Relaxed structures from a DFT study of the aqueous cleavage of the Si-F bond of SiF3-F by NH3; 3 further explicit waters

They can include metastable forms and fragments. Learned potentials proposed many of the starting structures.

The reactants' complex (4 F, 9 H, 1 N, 3 O and 1 Si atoms, singlet), relaxed in B3LYP-D4 in a continuum of water:
18
pbc="F F F"
F -3.054 2.093 -0.705
Si -1.726 1.323 -0.36
F -0.641 2.361 0.101
F -2.018 0.299 0.794
F -1.234 0.558 -1.64
N -0.462 -2.352 -0.296
O 1.284 -0.401 0.394
O 1.99 1.272 -1.71
O 0.643 0.833 2.797
H -0.837 -2.208 -1.237
H -0.052 -3.289 -0.284
H -1.265 -2.376 0.338
H 0.646 -1.152 0.138
H 2.123 -0.843 0.594
H 1.703 0.662 -0.989
H 1.439 1.028 -2.468
H 0.61 1.781 2.602
H 0.852 0.41 1.931

The products' complex (4 F, 9 H, 1 N, 3 O and 1 Si atoms, singlet), relaxed in B3LYP-D4 in a continuum of water:
18
pbc="F F F"
F -1.894 1.43 -1.486
Si -1.736 0.734 0.025
F -3.005 -0.256 -0.243
F -2.084 2.144 0.767
F 3.319 -0.733 -1
N -1.641 -0.053 1.801
O -0.189 0.238 -0.205
O 1.887 -0.998 0.939
O 1.325 0.677 -2.359
H 2.744 -0.879 -0.172
H -1.45 -1.06 1.768
H -0.897 0.365 2.37
H 0.264 0.444 -1.07
H -2.513 0.063 2.328
H 1.048 0.22 -3.168
H 1.036 -0.587 0.628
H 1.682 -1.93 1.116
H 2.107 0.181 -2.04

An intermediate (4 F, 9 H, 1 N, 3 O and 1 Si atoms, singlet), relaxed in B3LYP-D4 in a continuum of water:
18
pbc="F F F"
F -0.797 2.585 -2.664
Si -1.125 1.439 -1.469
F -1.475 0.274 -0.273
F -2.564 2.15 -1.168
F -1.118 0.253 -2.593
N 0.989 0.527 1.737
O 0.245 1.842 -0.615
O -0.875 -2.406 -0.283
O 1.577 -2.083 0.89
H 0.19 0.515 2.38
H 1.243 -0.459 1.478
H 1.783 0.979 2.201
H 0.787 2.546 -1.001
H 0.731 1.059 0.874
H -1.135 -1.463 -0.352
H -0.85 -2.725 -1.198
H 0.714 -2.3 0.455
H 1.678 -2.734 1.6

An intermediate (4 F, 9 H, 1 N, 3 O and 1 Si atoms, singlet), relaxed in B3LYP-D4 in a continuum of water:
18
pbc="F F F"
F -0.737 0.386 -1.168
Si 0.784 0.762 -0.573
F 0.892 2.191 -1.431
F 2.335 0.889 0.055
F 0.122 1.521 0.787
N 1.543 -0.165 -2.087
O 0.698 -0.901 0.307
O -2.253 0.847 1.986
O -1.605 -1.649 1.143
H 2.47 0.198 -2.327
H 1.653 -1.171 -1.922
H 0.958 -0.067 -2.923
H -0.216 -1.23 0.648
H 1.348 -1.027 1.018
H -1.462 1.221 1.546
H -3.009 1.258 1.538
H -1.967 -0.801 1.512
H -1.555 -2.263 1.892

An intermediate (4 F, 9 H, 1 N, 3 O and 1 Si atoms, singlet), relaxed in B3LYP-D4 in a continuum of water:
18
pbc="F F F"
F -0.872 -1.5 -0.202
Si 0.648 -1.665 0.339
F 0.844 -2.252 1.84
F 1.85 -1.109 -0.598
F 0.792 -3.186 -0.314
N -0.492 0.819 -2.735
O 0.593 -0.021 1.083
O 0.379 1.948 -0.469
O -1.027 0.352 3.095
H 0.19 0.152 -3.105
H -0.714 1.465 -3.497
H -1.345 0.288 -2.542
H -0.036 0.114 1.863
H 0.525 0.808 0.449
H 1.241 2.356 -0.645
H 0.065 1.556 -1.364
H -1.912 -0.004 2.912
H -0.73 -0.122 3.889

A reactant or product on its own (3 F, 2 H, 1 N and 1 Si atoms, singlet), relaxed in B3LYP-D4 in a continuum of water:
7
pbc="F F F"
N 0.989 -0.352 -0.155
Si -0.538 0.251 0.074
F -1.089 0.936 -1.254
F -0.552 1.334 1.24
F -1.686 -0.782 0.483
H 1.263 -0.832 -1.011
H 1.614 -0.554 0.624
